Relaxed surfaces of Ba2BiF2 (I4/mmm)

Miller indices refer to the conventional cell with roughly a = 4.3 Å, c = 14.8 Å. A slab's termination, or an adsorbate's site, needn't be the most stable one. Unless it was free, the lattice is the bulk crystal's, which may come from another functional.

A (101) slab (16 Ba, 8 Bi and 16 F atoms), relaxed in r2SCAN:
40
Lattice="8.2161 0 0 2.2453 8.2914 0 0 0 32.3382" pbc="T T F"
Bi 10.304 8.286 8.637
F 5.331 5.185 8.757
F 4.15 1.193 8.902
Ba 7.056 7.034 9.13
Ba 6.092 2.81 9.227
Ba 2.263 1.628 10.604
Ba 3.447 5.724 10.553
F 4.254 3.29 10.976
F 5.343 7.466 11.014
Bi 7.186 0.174 11.625
Bi 8.33 4.506 11.702
F 3.077 1.397 13.08
F 4.186 5.538 13.073
Ba 5.089 3.093 13.496
Ba 6.192 7.204 13.5
Ba 1.03 1.965 14.681
Ba 2.148 6.076 14.691
F 3.021 3.629 15.132
F 4.122 7.787 15.112
Bi 6.006 0.611 16.087
Bi 7.058 4.751 16.251
F 1.827 1.733 17.206
F 2.971 5.866 17.226
Ba 4.945 7.578 17.647
Ba 3.818 3.396 17.657
Ba 7.975 2.269 18.843
Ba 9.118 6.45 18.838
F 1.771 3.965 19.258
F 2.908 8.115 19.265
Bi 4.734 0.856 20.636
Bi 5.879 5.188 20.713
F 1.75 6.187 21.324
F 0.594 2.072 21.363
Ba 2.585 3.734 21.734
Ba 3.646 7.929 21.785
Ba 6.972 2.552 23.111
Ba 8.253 6.619 23.209
F 8.914 4.169 23.437
F 7.734 0.176 23.581
Bi 5.005 5.367 23.701

A (101) slab (8 Ba, 4 Bi and 8 F atoms), relaxed in r2SCAN with the first 8 atoms held:
20
Lattice="4.295 0 0 -2.1475 7.9305 0 0 0 31.3046" pbc="T T F"
F 2.148 2.511 13.068
Ba 0 3.987 13.483
Ba 2.148 0.454 14.72
F 0 1.93 15.135
Bi 2.148 5.604 16.169
F 2.148 1.348 17.203
Ba 0 2.824 17.618
Ba 0 7.222 18.855
F 2.148 3.417 8.75
Bi 2.148 7.521 8.727
Ba 0 4.706 8.998
Ba 2.148 1.649 10.607
F 0 3.107 11.035
Bi 2.148 6.682 11.666
F 0 0.784 19.324
Bi 2.148 4.414 20.771
F 2.148 0.256 21.388
Ba 0 1.692 21.718
Ba 0 6.208 22.951
F 2.148 7.586 23.483

A (103) slab (10 Ba, 5 Bi and 10 F atoms), relaxed in r2SCAN:
25
Lattice="4.295 0 0 -2.1475 9.9893 0 0 0 30.5708" pbc="T T F"
F 2.148 2.818 7.984
Ba 2.148 0.235 8.59
Bi 2.148 7.162 8.699
Ba 0 4.056 8.826
F 0 1.423 9.459
F 2.148 0.019 11.137
Ba 0 7.401 11.787
Ba 0 1.168 12.124
Bi 2.148 4.153 12.221
F 2.148 8.626 12.776
F 0 7.329 14.437
Ba 0 4.823 15.187
Bi 2.148 1.679 15.285
Ba 2.148 8.525 15.384
F 2.148 6.019 16.134
F 0 4.722 17.795
Bi 0 9.195 18.35
Ba 0 2.191 18.447
Ba 2.148 5.946 18.784
F 2.148 3.339 19.434
F 0 1.936 21.112
Ba 2.148 9.292 21.745
Bi 0 6.185 21.872
Ba 2.148 3.123 21.981
F 2.148 0.541 22.586

A (102) slab (24 Ba, 12 Bi and 24 F atoms), relaxed in r2SCAN with the first 26 atoms held:
60
Lattice="8.59 0 0 0 17.5189 0 0 0 27.0298" pbc="T T F"
F 2.148 1.221 11.643
F 6.443 1.221 11.643
Bi 2.148 5.6 11.643
Bi 6.443 5.6 11.643
F 2.148 9.98 11.643
F 6.443 9.98 11.643
Ba 0 2.557 12.395
Ba 4.295 2.557 12.395
Ba 2.148 16.351 12.763
Ba 6.443 16.351 12.763
F 0 0.168 13.515
F 4.295 0.168 13.515
F 0 8.927 13.515
F 4.295 8.927 13.515
Bi 0 13.307 13.515
Bi 4.295 13.307 13.515
Ba 2.148 10.263 14.267
Ba 6.443 10.263 14.267
Ba 0 6.538 14.635
Ba 4.295 6.538 14.635
Bi 2.148 3.494 15.387
Bi 6.443 3.494 15.387
F 2.148 7.874 15.387
F 6.443 7.874 15.387
F 2.148 16.634 15.387
F 6.443 16.634 15.387
F 6.443 3.113 7.887
F 2.148 3.04 8.023
Ba 4.305 4.373 8.693
Ba 8.58 4.373 8.693
Bi 2.148 7.041 8.799
Ba 2.148 0.686 9.131
Ba 6.443 0.717 9.121
F 4.3 2.039 9.764
F 8.585 2.039 9.764
F 4.329 11.093 9.823
F 8.556 11.093 9.823
Bi 4.299 15.344 9.853
Bi 8.586 15.344 9.853
Ba 2.148 12.361 10.375
Ba 6.443 12.419 10.441
Ba 4.307 8.742 10.917
Ba 8.578 8.742 10.917
Ba 4.307 0.353 16.113
Ba 8.578 0.353 16.113
Ba 6.443 14.195 16.589
Ba 2.148 14.253 16.655
Bi 4.299 11.27 17.177
Bi 8.586 11.27 17.177
F 4.329 15.521 17.207
F 8.556 15.521 17.207
F 4.3 7.056 17.266
F 8.585 7.056 17.266
Ba 2.148 8.409 17.899
Ba 6.443 8.378 17.909
Bi 2.148 2.054 18.231
Ba 4.305 4.722 18.336
Ba 8.58 4.722 18.336
F 2.148 6.055 19.007
F 6.443 5.982 19.142
